Relaxed structures from a DFT study of Ru at the Σ3 (111)[1-10] symmetric tilt grain boundary (coherent twin) in fcc Cu

They can include metastable forms and reference structures, such as a clean host or a free molecule. Learned potentials proposed many of the starting structures, and made any amorphous part.

A bicrystal and its third vector (Cu143Ru), relaxed in r2SCAN:
144
Lattice="7.5851 -4.3793 0.0001 7.5851 4.3793 0 0.0001 -0.0001 24.7906" pbc="T T T"
Cu 5.043 -2.182 0
Cu 7.571 -2.182 0
Cu 10.099 -2.181 -0.001
Cu 1.25 0.008 -0.001
Cu 3.779 0.008 -0.001
Cu 6.307 0.008 0
Cu 8.835 0.009 0
Cu 11.363 0.009 0
Cu 13.891 0.008 0
Cu 5.043 2.198 0
Cu 7.57 2.198 0
Cu 10.099 2.198 0
Cu 6.307 -2.912 2.068
Cu 8.835 -2.911 2.066
Cu 2.514 -0.722 2.066
Cu 5.043 -0.722 2.067
Cu 7.571 -0.722 2.068
Cu 10.099 -0.722 2.066
Cu 12.627 -0.722 2.068
Cu 3.778 1.468 2.066
Cu 6.306 1.467 2.068
Cu 8.835 1.469 2.068
Cu 11.364 1.468 2.068
Cu 7.571 3.658 2.067
Cu 7.571 -3.641 4.129
Cu 3.778 -1.453 4.129
Cu 6.305 -1.45 4.128
Cu 8.834 -1.451 4.129
Cu 11.365 -1.451 4.129
Cu 2.514 0.738 4.124
Cu 5.043 0.739 4.129
Cu 7.571 0.738 4.133
Cu 10.1 0.735 4.128
Cu 12.628 0.738 4.133
Cu 6.309 2.929 4.128
Cu 8.836 2.927 4.129
Cu 5.039 -2.18 6.195
Cu 7.565 -2.178 6.188
Cu 10.1 -2.181 6.186
Cu 1.25 0.008 6.186
Cu 3.779 0.008 6.186
Cu 6.304 0.01 6.195
Cu 8.835 0.004 6.195
Cu 11.364 0.004 6.195
Cu 13.896 0.01 6.196
Cu 5.049 2.201 6.188
Cu 7.575 2.199 6.195
Cu 10.1 2.191 6.188
Cu 8.822 -2.904 8.236
Cu 2.515 -0.738 8.236
Cu 3.793 1.475 8.236
Cu 6.301 -2.908 8.259
Cu 5.04 -0.72 8.262
Cu 7.565 -0.719 8.259
Cu 10.1 -0.726 8.262
Cu 12.635 -0.719 8.259
Cu 6.314 1.471 8.259
Cu 8.836 1.46 8.259
Cu 11.364 1.46 8.259
Cu 7.575 3.659 8.262
Cu 7.547 -3.64 10.329
Cu 3.79 -1.474 10.329
Cu 6.305 -1.451 10.328
Cu 8.822 -1.432 10.329
Cu 11.378 -1.432 10.329
Ru 2.514 0.738 10.321
Cu 5.067 0.739 10.329
Cu 7.572 0.738 10.328
Cu 10.1 0.735 10.329
Cu 12.629 0.738 10.328
Cu 6.31 2.928 10.329
Cu 8.825 2.905 10.329
Cu 5.048 -2.185 12.403
Cu 7.572 -2.182 12.402
Cu 10.101 -2.17 12.421
Cu 1.241 0.001 12.42
Cu 3.79 0.002 12.42
Cu 6.312 0.006 12.402
Cu 8.836 0.012 12.403
Cu 11.365 0.012 12.403
Cu 13.889 0.006 12.403
Cu 5.044 2.197 12.402
Cu 7.569 2.194 12.403
Cu 10.101 2.197 12.402
Cu 7.568 -3.642 14.48
Cu 3.782 -1.456 14.48
Cu 6.307 -1.452 14.467
Cu 8.835 -1.449 14.48
Cu 11.367 -1.449 14.48
Cu 2.516 0.737 14.475
Cu 5.048 0.737 14.48
Cu 7.572 0.737 14.47
Cu 10.101 0.736 14.467
Cu 12.629 0.737 14.47
Cu 6.309 2.927 14.467
Cu 8.834 2.924 14.48
Cu 6.305 -2.909 16.535
Cu 8.836 -2.912 16.538
Cu 2.516 -0.722 16.538
Cu 5.044 -0.722 16.539
Cu 7.568 -0.721 16.535
Cu 10.101 -0.722 16.539
Cu 12.633 -0.721 16.535
Cu 3.78 1.467 16.538
Cu 6.311 1.47 16.535
Cu 8.837 1.463 16.535
Cu 11.364 1.463 16.535
Cu 7.572 3.657 16.539
Cu 5.041 -2.182 18.599
Cu 7.571 -2.182 18.598
Cu 10.1 -2.182 18.6
Cu 1.251 0.008 18.6
Cu 3.779 0.008 18.6
Cu 6.307 0.01 18.599
Cu 8.835 0.006 18.599
Cu 11.366 0.006 18.599
Cu 13.894 0.01 18.599
Cu 5.044 2.198 18.598
Cu 7.574 2.197 18.599
Cu 10.1 2.197 18.598
Cu 7.572 -3.641 20.663
Cu 3.779 -1.452 20.663
Cu 6.307 -1.452 20.66
Cu 8.836 -1.452 20.663
Cu 11.364 -1.452 20.663
Cu 2.515 0.738 20.659
Cu 5.043 0.738 20.663
Cu 7.572 0.738 20.662
Cu 10.1 0.737 20.66
Cu 12.628 0.738 20.662
Cu 6.308 2.928 20.66
Cu 8.836 2.927 20.663
Cu 6.307 -2.912 22.724
Cu 8.837 -2.912 22.723
Cu 2.515 -0.72 22.723
Cu 5.044 -0.723 22.723
Cu 7.572 -0.722 22.724
Cu 10.1 -0.721 22.724
Cu 12.627 -0.722 22.724
Cu 3.777 1.467 22.723
Cu 6.307 1.467 22.724
Cu 8.835 1.468 22.724
Cu 11.364 1.468 22.724
Cu 7.57 3.657 22.723

A bicrystal and its third vector (Cu71Ru), relaxed in r2SCAN:
72
Lattice="5.0567 4.3793 0.0016 -2.5284 4.3793 -0.0001 0.0057 0.0026 24.8222" pbc="T T T"
Cu -0.009 2.201 -0.002
Cu 1.255 4.389 -0.002
Cu 1.255 1.466 2.066
Cu -0.007 3.659 2.064
Cu 2.522 3.657 2.067
Cu 1.257 5.847 2.066
Cu 3.784 5.848 2.066
Cu 2.518 8.034 2.063
Cu -0.006 0.731 4.124
Cu -1.267 2.927 4.121
Cu 1.261 2.924 4.125
Cu -0.004 5.114 4.128
Cu 2.526 5.115 4.13
Cu 1.261 7.302 4.132
Cu -0.003 2.19 6.183
Cu 2.529 2.194 6.192
Cu -1.265 4.382 6.188
Cu 1.267 4.38 6.19
Cu 3.792 4.379 6.201
Cu 2.534 6.573 6.193
Cu 1.257 1.464 8.241
Cu 0 3.637 8.241
Cu 1.279 5.848 8.247
Cu 2.532 3.648 8.269
Cu 3.794 5.833 8.262
Cu 2.535 8.031 8.264
Cu -0.009 0.727 10.337
Cu -1.267 2.9 10.338
Cu 1.268 2.92 10.342
Ru 0.004 5.11 10.336
Cu 2.548 5.115 10.344
Cu 1.278 7.321 10.344
Cu 0.005 2.191 12.422
Cu 2.536 2.2 12.441
Cu -1.266 4.373 12.437
Cu 1.276 4.376 12.442
Cu 3.8 4.386 12.426
Cu 2.534 6.569 12.425
Cu 0.006 0.735 14.497
Cu -1.259 2.917 14.498
Cu 1.274 2.924 14.508
Cu 0.007 5.111 14.496
Cu 2.541 5.11 14.499
Cu 1.274 7.308 14.497
Cu 1.272 1.463 16.562
Cu 0.005 3.655 16.563
Cu 2.538 3.655 16.566
Cu 1.273 5.845 16.554
Cu 3.8 5.843 16.567
Cu 2.536 8.036 16.563
Cu 0.005 2.198 18.626
Cu 2.535 2.195 18.624
Cu -1.26 4.387 18.629
Cu 1.27 4.39 18.622
Cu 3.798 4.386 18.628
Cu 2.533 6.578 18.626
Cu 0.003 0.74 20.688
Cu -1.261 2.93 20.69
Cu 1.268 2.93 20.687
Cu 0.003 5.119 20.689
Cu 2.532 5.12 20.688
Cu 1.267 7.308 20.691
Cu 1.265 1.473 22.751
Cu 0.002 3.662 22.752
Cu 2.53 3.664 22.752
Cu 1.266 5.85 22.751
Cu 3.794 5.852 22.751
Cu 2.528 8.042 22.752
Cu 2.525 2.203 24.82
Cu -1.269 4.393 24.818
Cu 3.789 4.394 24.82
Cu 2.525 6.582 24.817

A bicrystal and its third vector (Cu35Ru), relaxed in r2SCAN:
36
Lattice="3.7926 2.1896 0 -3.7926 2.1896 0 -0.0001 -0.0004 24.8941" pbc="T T T"
Cu -1.272 1.465 2.06
Cu 1.255 1.467 2.06
Cu -0.007 3.657 2.06
Cu -0.009 0.736 4.125
Cu -1.273 2.926 4.116
Cu 1.256 2.926 4.125
Cu -2.536 2.197 6.187
Cu -0.01 2.197 6.187
Cu 2.52 2.195 6.187
Cu -1.273 1.457 8.251
Cu 1.247 1.471 8.251
Cu -0.001 3.661 8.252
Cu -0.011 0.737 10.373
Ru -1.275 2.927 10.367
Cu 1.253 2.927 10.373
Cu -2.544 2.192 12.494
Cu -0.004 2.193 12.494
Cu 2.519 2.202 12.494
Cu -1.273 2.926 14.549
Cu -0.009 0.736 14.57
Cu 1.255 2.926 14.57
Cu -1.273 1.469 16.627
Cu 1.258 1.464 16.627
Cu -0.012 3.654 16.627
Cu -2.54 2.194 18.69
Cu -0.006 2.194 18.69
Cu 2.52 2.199 18.69
Cu -1.273 2.925 20.75
Cu -0.009 0.736 20.756
Cu 1.256 2.925 20.756
Cu -1.273 1.466 22.817
Cu 1.256 1.466 22.817
Cu -0.009 3.655 22.817
Cu -2.536 2.196 24.884
Cu -0.009 2.196 24.884
Cu 2.52 2.196 24.884
